Relaxed structures from a DFT study of Mn on Ga's site at the threading edge (a-type) dislocation in GaN (P63mc)

They can include metastable forms and reference structures, such as a clean host or a free molecule. Learned potentials proposed many of the starting structures, and made any amorphous part.

The defect in the perfect supercell (Ga335MnN336, charge +1, net moment 3 μB), relaxed in r2SCAN:
672
Lattice="17.5099 -19.2996 0 20.6935 19.2996 0 0 0 10.3674" pbc="T T T"
Ga 15.887 -14.716 0.008
Ga 19.132 -14.717 0.009
Ga 17.51 -11.955 0.001
Ga 1.597 -0.929 0.01
Ga 4.788 -0.919 0
Ga 33.415 -0.918 -0.001
Ga 36.607 -0.927 0.01
Ga 3.236 1.852 0.009
Ga 34.968 1.854 0.009
N 17.511 -17.474 1.85
N 14.327 -11.954 1.95
N 20.692 -11.955 1.95
N 11.141 -11.948 1.949
N 23.879 -11.949 1.949
N 9.55 -9.191 1.948
N 12.736 -9.195 1.948
N 15.919 -9.196 1.949
N 19.101 -9.196 1.949
N 22.284 -9.195 1.948
N 25.469 -9.191 1.948
N 7.96 -6.433 1.948
N 11.144 -6.436 1.948
N 14.328 -6.437 1.948
N 17.51 -6.438 1.948
N 20.692 -6.437 1.947
N 23.876 -6.436 1.947
N 27.06 -6.433 1.947
N 30.244 -6.432 1.948
N 6.369 -3.675 1.95
N 9.553 -3.677 1.948
N 12.736 -3.678 1.947
N 15.919 -3.679 1.947
N 19.101 -3.679 1.947
N 22.284 -3.678 1.947
N 25.467 -3.677 1.947
N 28.651 -3.676 1.948
N 31.835 -3.674 1.949
N 7.963 -0.919 1.949
N 11.146 -0.92 1.948
N 14.328 -0.92 1.947
N 17.511 -0.92 1.946
N 20.693 -0.92 1.946
N 23.875 -0.919 1.946
N 27.058 -0.919 1.947
N 30.241 -0.918 1.949
N 9.556 1.839 1.948
N 12.738 1.839 1.947
N 15.92 1.839 1.946
N 19.102 1.839 1.946
N 22.283 1.839 1.946
N 25.465 1.839 1.947
N 28.647 1.84 1.948
N 7.964 4.596 1.949
N 11.146 4.596 1.947
N 14.329 4.597 1.946
N 17.511 4.597 1.946
N 20.693 4.598 1.946
N 23.875 4.598 1.947
N 27.057 4.597 1.947
N 30.239 4.597 1.949
N 9.553 7.353 1.948
N 12.736 7.354 1.947
N 15.919 7.355 1.947
N 19.102 7.356 1.947
N 22.284 7.356 1.947
N 25.467 7.355 1.947
N 28.65 7.354 1.948
N 11.143 10.11 1.947
N 14.327 10.112 1.947
N 17.51 10.114 1.948
N 20.693 10.115 1.948
N 23.876 10.114 1.948
N 27.059 10.112 1.948
N 15.918 12.87 1.948
N 19.102 12.873 1.949
N 22.285 12.873 1.949
N 25.469 12.87 1.949
N 15.913 -14.713 1.951
N 19.106 -14.713 1.952
N 22.29 -14.705 1.951
N 17.51 -11.956 1.952
N 1.595 -0.92 1.954
N 4.779 -0.918 1.952
N 33.424 -0.917 1.952
N 36.609 -0.919 1.953
N 3.2 1.841 1.955
N 6.376 1.839 1.951
N 31.828 1.84 1.95
N 35.004 1.842 1.954
N 33.423 4.595 1.951
N 17.509 15.629 1.95
N 20.694 15.632 1.952
N 23.878 15.628 1.951
Ga 14.311 -15.62 2.597
Ga 17.51 -15.605 2.575
Ga 20.709 -15.62 2.598
Ga 12.728 -12.863 2.59
Ga 15.915 -12.863 2.592
Ga 19.104 -12.863 2.592
Ga 22.292 -12.864 2.59
Ga 11.14 -10.108 2.587
Ga 14.326 -10.11 2.588
Ga 17.51 -10.109 2.589
Ga 20.695 -10.11 2.588
Ga 23.879 -10.108 2.587
Ga 27.063 -10.108 2.586
Ga 9.552 -7.352 2.587
Ga 12.736 -7.353 2.586
Ga 15.919 -7.354 2.587
Ga 19.102 -7.354 2.587
Ga 22.285 -7.353 2.586
Ga 25.468 -7.352 2.586
Ga 28.652 -7.352 2.586
Ga 4.78 -4.596 2.589
Ga 7.963 -4.596 2.587
Ga 11.146 -4.597 2.586
Ga 14.329 -4.597 2.586
Ga 17.511 -4.597 2.586
Ga 20.693 -4.597 2.585
Ga 23.875 -4.596 2.585
Ga 27.058 -4.596 2.586
Ga 30.24 -4.596 2.587
Ga 3.196 -1.843 2.594
Ga 6.377 -1.841 2.589
Ga 9.558 -1.84 2.587
Ga 12.739 -1.839 2.586
Ga 15.92 -1.839 2.585
Ga 19.102 -1.839 2.585
Ga 22.283 -1.839 2.585
Ga 25.465 -1.839 2.585
Ga 28.646 -1.839 2.587
Ga 31.827 -1.84 2.589
Ga 35.008 -1.842 2.594
Ga 1.625 0.91 2.573
Ga 4.797 0.916 2.595
Ga 7.971 0.918 2.589
Ga 11.15 0.918 2.586
Ga 14.33 0.919 2.585
Ga 17.511 0.919 2.585
Ga 20.692 0.919 2.585
Ga 23.873 0.919 2.585
Ga 27.053 0.919 2.586
Ga 30.232 0.919 2.588
Ga 33.407 0.916 2.595
Ga 36.579 0.911 2.572
Ga 6.379 3.677 2.59
Ga 9.559 3.677 2.587
Ga 12.739 3.677 2.586
Ga 15.92 3.677 2.585
Ga 19.102 3.677 2.585
Ga 22.283 3.677 2.585
Ga 25.464 3.677 2.586
Ga 28.644 3.677 2.587
Ga 31.824 3.678 2.59
Ga 7.965 6.435 2.587
Ga 11.147 6.435 2.586
Ga 14.329 6.435 2.585
Ga 17.511 6.435 2.585
Ga 20.692 6.435 2.585
Ga 23.874 6.435 2.586
Ga 27.056 6.435 2.586
Ga 30.238 6.436 2.587
Ga 12.736 9.192 2.586
Ga 15.919 9.192 2.586
Ga 19.101 9.192 2.586
Ga 22.284 9.192 2.586
Ga 25.467 9.192 2.586
Ga 28.65 9.192 2.587
Ga 14.325 11.948 2.586
Ga 17.509 11.949 2.587
Ga 20.693 11.949 2.587
Ga 23.877 11.949 2.587
Ga 27.061 11.948 2.587
Ga 15.914 14.704 2.588
Ga 19.1 14.705 2.59
Ga 22.287 14.705 2.59
Ga 20.694 17.459 2.598
N 14.323 -15.623 4.548
N 17.51 -15.636 4.525
N 20.696 -15.624 4.548
N 12.733 -12.867 4.542
N 15.919 -12.875 4.545
N 19.101 -12.875 4.545
N 22.286 -12.868 4.542
N 11.142 -10.11 4.54
N 14.327 -10.115 4.541
N 17.51 -10.116 4.542
N 20.693 -10.115 4.541
N 23.877 -10.111 4.54
N 27.061 -10.109 4.539
N 9.551 -7.352 4.54
N 12.736 -7.356 4.54
N 15.919 -7.357 4.54
N 19.101 -7.357 4.54
N 22.284 -7.356 4.539
N 25.468 -7.353 4.539
N 28.652 -7.351 4.539
N 4.775 -4.591 4.542
N 7.96 -4.595 4.54
N 11.145 -4.597 4.54
N 14.328 -4.599 4.539
N 17.51 -4.599 4.539
N 20.693 -4.599 4.539
N 23.875 -4.597 4.539
N 27.059 -4.595 4.539
N 30.243 -4.594 4.54
N 3.184 -1.833 4.546
N 6.37 -1.837 4.542
N 9.554 -1.839 4.54
N 12.737 -1.84 4.539
N 15.919 -1.84 4.538
N 19.102 -1.84 4.538
N 22.284 -1.84 4.538
N 25.466 -1.839 4.539
N 28.65 -1.838 4.54
N 31.834 -1.836 4.542
N 35.02 -1.832 4.546
N 1.589 0.926 4.524
N 4.779 0.919 4.546
N 7.963 0.918 4.541
N 11.146 0.918 4.539
N 14.329 0.918 4.538
N 17.511 0.918 4.538
N 20.693 0.918 4.538
N 23.875 0.919 4.538
N 27.057 0.919 4.539
N 30.24 0.92 4.541
N 33.424 0.92 4.546
N 36.615 0.926 4.524
N 6.371 3.676 4.542
N 9.554 3.676 4.54
N 12.737 3.676 4.539
N 15.919 3.677 4.538
N 19.102 3.677 4.538
N 22.284 3.677 4.538
N 25.466 3.677 4.539
N 28.649 3.677 4.54
N 31.832 3.677 4.542
N 7.961 6.433 4.54
N 11.145 6.434 4.539
N 14.328 6.435 4.538
N 17.511 6.435 4.538
N 20.693 6.436 4.538
N 23.875 6.436 4.539
N 27.058 6.435 4.539
N 30.242 6.434 4.54
N 12.736 9.192 4.539
N 15.919 9.193 4.539
N 19.102 9.194 4.539
N 22.285 9.194 4.539
N 25.468 9.193 4.54
N 28.651 9.192 4.54
N 27.06 11.95 4.54
N 14.327 11.951 4.54
N 17.51 11.952 4.54
N 20.693 11.953 4.541
N 23.876 11.952 4.541
N 15.918 14.709 4.542
N 19.102 14.711 4.543
N 22.285 14.711 4.543
N 20.694 17.469 4.549
Ga 17.51 -17.467 5.173
Ga 15.914 -14.707 5.177
Ga 19.105 -14.708 5.178
Ga 22.297 -14.701 5.182
Ga 11.137 -11.945 5.179
Ga 14.323 -11.948 5.181
Ga 17.51 -11.948 5.182
Ga 20.697 -11.948 5.181
Ga 23.883 -11.946 5.179
Ga 9.549 -9.189 5.178
Ga 12.734 -9.191 5.179
Ga 15.918 -9.191 5.179
Ga 19.102 -9.191 5.179
Ga 22.286 -9.191 5.179
Ga 25.471 -9.19 5.178
Ga 7.96 -6.433 5.179
Ga 11.144 -6.434 5.178
Ga 14.327 -6.435 5.178
Ga 17.51 -6.435 5.178
Ga 20.693 -6.434 5.178
Ga 23.876 -6.434 5.178
Ga 27.06 -6.433 5.178
Ga 30.243 -6.433 5.178
Ga 6.372 -3.677 5.18
Ga 9.555 -3.677 5.179
Ga 12.737 -3.677 5.178
Ga 15.92 -3.677 5.177
Ga 19.102 -3.677 5.177
Ga 22.284 -3.677 5.177
Ga 25.466 -3.677 5.177
Ga 28.649 -3.676 5.178
Ga 31.832 -3.677 5.18
Ga 1.595 -0.918 5.18
Ga 4.784 -0.921 5.183
Ga 7.966 -0.92 5.18
Ga 11.148 -0.92 5.178
Ga 14.329 -0.92 5.177
Ga 17.511 -0.919 5.177
Ga 20.692 -0.919 5.177
Ga 23.874 -0.919 5.177
Ga 27.055 -0.919 5.178
Ga 30.237 -0.919 5.179
Ga 33.419 -0.92 5.183
Ga 36.608 -0.918 5.179
Ga 3.193 1.839 5.177
Ga 6.379 1.839 5.181
Ga 9.559 1.839 5.179
Ga 12.74 1.838 5.177
Ga 15.92 1.838 5.177
Ga 19.102 1.839 5.177
Ga 22.283 1.839 5.177
Ga 25.464 1.839 5.177
Ga 28.644 1.839 5.179
Ga 31.825 1.84 5.181
Ga 35.011 1.839 5.176
Ga 7.967 4.597 5.179
Ga 11.148 4.596 5.178
Ga 14.33 4.596 5.177
Ga 17.511 4.596 5.177
Ga 20.692 4.596 5.177
Ga 23.874 4.597 5.177
Ga 27.055 4.597 5.178
Ga 30.236 4.598 5.179
Ga 33.416 4.599 5.182
Ga 9.555 7.354 5.178
Ga 12.737 7.354 5.177
Ga 15.919 7.354 5.177
Ga 19.102 7.354 5.177
Ga 22.283 7.354 5.177
Ga 25.466 7.354 5.178
Ga 28.648 7.354 5.178
Ga 11.144 10.11 5.178
Ga 14.327 10.111 5.178
Ga 17.51 10.111 5.178
Ga 20.693 10.111 5.178
Ga 23.876 10.111 5.178
Ga 27.059 10.111 5.178
Ga 15.917 12.867 5.179
Ga 19.101 12.867 5.18
Ga 22.285 12.867 5.18
Ga 25.47 12.867 5.179
Ga 17.507 15.623 5.182
Ga 20.693 15.622 5.183
Ga 23.88 15.622 5.182
N 17.51 -17.472 7.134
N 15.923 -14.717 7.141
N 19.097 -14.717 7.141
N 22.289 -14.706 7.134
N 14.328 -11.955 7.136
N 17.51 -11.955 7.135
N 20.691 -11.956 7.136
N 11.141 -11.948 7.133
N 23.878 -11.949 7.133
N 9.551 -9.191 7.132
N 12.736 -9.195 7.133
N 15.919 -9.196 7.133
N 19.101 -9.196 7.133
N 22.283 -9.195 7.132
N 25.469 -9.191 7.131
N 7.96 -6.433 7.132
N 11.144 -6.436 7.132
N 14.328 -6.437 7.131
N 17.51 -6.438 7.131
N 20.692 -6.437 7.131
N 23.875 -6.436 7.131
N 27.06 -6.433 7.131
N 30.244 -6.432 7.131
N 6.369 -3.675 7.133
N 9.553 -3.677 7.132
N 12.736 -3.678 7.131
N 15.919 -3.679 7.131
N 19.101 -3.679 7.13
N 22.284 -3.678 7.13
N 25.467 -3.677 7.131
N 28.651 -3.676 7.131
N 31.835 -3.674 7.133
N 1.594 -0.907 7.142
N 4.779 -0.918 7.136
N 7.963 -0.919 7.133
N 11.146 -0.92 7.131
N 14.328 -0.92 7.13
N 17.511 -0.92 7.13
N 20.693 -0.92 7.13
N 23.875 -0.919 7.13
N 27.058 -0.919 7.131
N 30.241 -0.918 7.133
N 33.424 -0.917 7.135
N 36.61 -0.906 7.142
N 3.187 1.837 7.136
N 6.373 1.839 7.134
N 9.555 1.838 7.132
N 12.738 1.838 7.13
N 15.92 1.839 7.13
N 19.102 1.839 7.13
N 22.283 1.839 7.13
N 25.466 1.839 7.13
N 28.648 1.84 7.132
N 31.831 1.84 7.134
N 35.017 1.838 7.136
N 7.963 4.596 7.132
N 11.146 4.596 7.131
N 14.329 4.597 7.13
N 17.511 4.597 7.13
N 20.693 4.598 7.13
N 23.875 4.598 7.13
N 27.057 4.597 7.131
N 30.24 4.597 7.132
N 33.424 4.595 7.134
N 9.553 7.353 7.131
N 12.736 7.354 7.131
N 15.919 7.356 7.13
N 19.102 7.356 7.13
N 22.284 7.356 7.131
N 25.467 7.356 7.131
N 28.65 7.354 7.132
N 11.143 10.11 7.131
N 14.327 10.113 7.131
N 17.511 10.114 7.131
N 20.693 10.115 7.132
N 23.876 10.114 7.132
N 27.059 10.112 7.132
N 15.919 12.871 7.132
N 19.102 12.874 7.133
N 22.285 12.873 7.133
N 25.468 12.87 7.133
N 17.51 15.631 7.136
N 20.694 15.634 7.137
N 23.877 15.63 7.136
Ga 17.51 -15.638 7.749
Ga 14.313 -15.622 7.77
Ga 20.706 -15.622 7.771
Ga 12.729 -12.864 7.772
Ga 15.918 -12.868 7.771
Ga 19.102 -12.868 7.771
Ga 22.291 -12.864 7.772
Ga 11.141 -10.108 7.771
Ga 14.326 -10.111 7.771
Ga 17.51 -10.11 7.772
Ga 20.694 -10.111 7.771
Ga 23.879 -10.108 7.77
Ga 27.063 -10.108 7.77
Ga 9.552 -7.352 7.77
Ga 12.736 -7.354 7.77
Ga 15.919 -7.354 7.77
Ga 19.102 -7.354 7.77
Ga 22.285 -7.354 7.77
Ga 25.468 -7.352 7.769
Ga 28.652 -7.352 7.769
Ga 4.779 -4.594 7.772
Ga 7.963 -4.596 7.771
Ga 11.146 -4.597 7.77
Ga 14.329 -4.597 7.769
Ga 17.511 -4.597 7.769
Ga 20.693 -4.597 7.769
Ga 23.875 -4.596 7.769
Ga 27.058 -4.596 7.769
Ga 30.24 -4.596 7.77
Ga 3.192 -1.837 7.772
Ga 6.376 -1.84 7.772
Ga 9.558 -1.84 7.77
Ga 12.739 -1.839 7.769
Ga 15.92 -1.839 7.769
Ga 19.102 -1.839 7.769
Ga 22.283 -1.839 7.769
Ga 25.465 -1.839 7.769
Ga 28.646 -1.839 7.77
Ga 31.827 -1.839 7.772
Ga 35.011 -1.836 7.771
Ga 1.605 0.924 7.765
Ga 4.791 0.917 7.771
Ga 7.97 0.918 7.771
Ga 11.15 0.918 7.77
Ga 14.33 0.919 7.769
Ga 17.511 0.919 7.769
Ga 20.692 0.919 7.768
Ga 23.873 0.919 7.769
Ga 27.054 0.919 7.769
Ga 30.234 0.919 7.771
Ga 33.413 0.918 7.771
Ga 36.599 0.925 7.764
Ga 6.378 3.677 7.772
Ga 9.558 3.677 7.77
Ga 12.739 3.677 7.769
Ga 15.92 3.677 7.769
Ga 19.102 3.677 7.769
Ga 22.283 3.677 7.769
Ga 25.464 3.677 7.769
Ga 28.645 3.677 7.77
Ga 31.825 3.678 7.772
Ga 7.964 6.435 7.771
Ga 11.147 6.435 7.769
Ga 14.329 6.435 7.769
Ga 17.511 6.435 7.769
Ga 20.692 6.435 7.769
Ga 23.874 6.435 7.769
Ga 27.056 6.435 7.77
Ga 30.239 6.436 7.771
Ga 12.736 9.192 7.769
Ga 15.919 9.192 7.769
Ga 19.101 9.192 7.77
Ga 22.284 9.192 7.77
Ga 25.467 9.192 7.77
Ga 28.65 9.192 7.77
Ga 14.325 11.949 7.77
Ga 17.509 11.95 7.771
Ga 20.693 11.95 7.771
Ga 23.877 11.95 7.771
Ga 27.061 11.949 7.77
Ga 15.915 14.706 7.771
Ga 19.1 14.707 7.773
Ga 22.286 14.707 7.773
Ga 20.694 17.465 7.772
N 14.311 -15.623 9.724
N 20.708 -15.625 9.725
N 12.732 -12.866 9.725
N 15.925 -12.892 9.727
N 19.094 -12.893 9.727
N 22.287 -12.868 9.725
N 11.143 -10.11 9.724
N 14.33 -10.12 9.725
N 17.51 -10.123 9.726
N 20.69 -10.121 9.725
N 23.877 -10.111 9.723
N 27.061 -10.109 9.723
N 9.552 -7.352 9.723
N 12.737 -7.358 9.723
N 15.919 -7.36 9.724
N 19.101 -7.36 9.723
N 22.283 -7.358 9.723
N 25.468 -7.353 9.723
N 28.652 -7.351 9.723
N 4.774 -4.588 9.725
N 7.961 -4.595 9.724
N 11.145 -4.598 9.723
N 14.328 -4.6 9.723
N 17.51 -4.6 9.723
N 20.692 -4.6 9.722
N 23.875 -4.598 9.722
N 27.059 -4.596 9.723
N 30.243 -4.593 9.724
N 3.183 -1.824 9.727
N 6.371 -1.838 9.726
N 9.555 -1.84 9.724
N 12.737 -1.841 9.723
N 15.92 -1.841 9.722
N 19.102 -1.841 9.722
N 22.284 -1.84 9.722
N 25.466 -1.839 9.722
N 28.649 -1.838 9.723
N 31.833 -1.836 9.725
N 35.021 -1.822 9.727
N 4.795 0.919 9.725
N 7.969 0.918 9.724
N 11.148 0.918 9.723
N 14.329 0.918 9.722
N 17.511 0.918 9.722
N 20.692 0.918 9.722
N 23.874 0.919 9.722
N 27.055 0.919 9.723
N 30.235 0.919 9.724
N 33.409 0.92 9.725
N 6.375 3.676 9.726
N 9.556 3.676 9.723
N 12.738 3.676 9.722
N 15.92 3.677 9.722
N 19.102 3.677 9.722
N 22.283 3.677 9.722
N 25.465 3.677 9.722
N 28.647 3.677 9.723
N 31.828 3.677 9.726
N 7.961 6.434 9.724
N 11.145 6.434 9.723
N 14.328 6.435 9.722
N 17.511 6.436 9.722
N 20.693 6.436 9.722
N 23.875 6.436 9.722
N 27.058 6.436 9.723
N 30.242 6.435 9.724
N 12.736 9.193 9.723
N 15.919 9.194 9.723
N 19.102 9.195 9.723
N 22.284 9.195 9.723
N 25.467 9.194 9.723
N 28.651 9.193 9.723
N 14.327 11.952 9.723
N 17.511 11.954 9.724
N 20.693 11.955 9.724
N 23.876 11.954 9.724
N 27.06 11.951 9.724
N 15.919 14.713 9.725
N 19.102 14.716 9.727
N 22.284 14.715 9.727
N 20.694 17.482 9.728
N 17.508 -15.704 9.757
N 1.611 0.963 9.761
N 36.595 0.968 9.76
Mn 17.511 -17.486 10.338
Ga 22.305 -14.698 10.366
Ga 14.324 -11.953 10.364
Ga 20.696 -11.953 10.364
Ga 11.136 -11.944 10.363
Ga 23.883 -11.945 10.363
Ga 9.549 -9.189 10.362
Ga 12.735 -9.193 10.362
Ga 15.919 -9.194 10.363
Ga 19.101 -9.194 10.363
Ga 22.285 -9.193 10.362
Ga 25.471 -9.189 10.362
Ga 7.96 -6.433 10.362
Ga 11.145 -6.435 10.362
Ga 14.328 -6.436 10.362
Ga 17.511 -6.436 10.362
Ga 20.693 -6.436 10.361
Ga 23.876 -6.435 10.361
Ga 27.06 -6.433 10.361
Ga 30.243 -6.433 10.362
Ga 6.372 -3.677 10.364
Ga 9.555 -3.678 10.362
Ga 12.738 -3.678 10.361
Ga 15.92 -3.678 10.361
Ga 19.102 -3.678 10.361
Ga 22.284 -3.678 10.361
Ga 25.466 -3.677 10.361
Ga 28.648 -3.677 10.362
Ga 31.831 -3.676 10.364
Ga 7.968 -0.92 10.363
Ga 11.149 -0.92 10.362
Ga 14.33 -0.92 10.361
Ga 17.511 -0.92 10.36
Ga 20.692 -0.92 10.36
Ga 23.873 -0.92 10.361
Ga 27.055 -0.919 10.361
Ga 30.235 -0.92 10.363
Ga 6.389 1.84 10.365
Ga 9.562 1.839 10.362
Ga 12.741 1.838 10.361
Ga 15.921 1.838 10.36
Ga 19.102 1.839 10.36
Ga 22.282 1.839 10.36
Ga 25.462 1.839 10.361
Ga 28.641 1.839 10.362
Ga 31.814 1.841 10.365
Ga 7.97 4.598 10.363
Ga 11.15 4.597 10.362
Ga 14.33 4.597 10.361
Ga 17.511 4.597 10.36
Ga 20.692 4.597 10.36
Ga 23.873 4.597 10.361
Ga 27.053 4.598 10.362
Ga 30.232 4.599 10.363
Ga 33.408 4.603 10.366
Ga 9.556 7.354 10.362
Ga 12.738 7.354 10.361
Ga 15.92 7.354 10.361
Ga 19.101 7.355 10.361
Ga 22.283 7.355 10.361
Ga 25.465 7.355 10.361
Ga 28.647 7.355 10.362
Ga 11.144 10.11 10.361
Ga 14.327 10.111 10.361
Ga 17.51 10.112 10.362
Ga 20.693 10.112 10.362
Ga 23.875 10.112 10.362
Ga 27.059 10.111 10.362
Ga 15.918 12.869 10.363
Ga 19.101 12.869 10.363
Ga 22.285 12.869 10.364
Ga 25.469 12.868 10.363
Ga 17.508 15.626 10.365
Ga 20.693 15.626 10.366
Ga 23.88 15.624 10.366
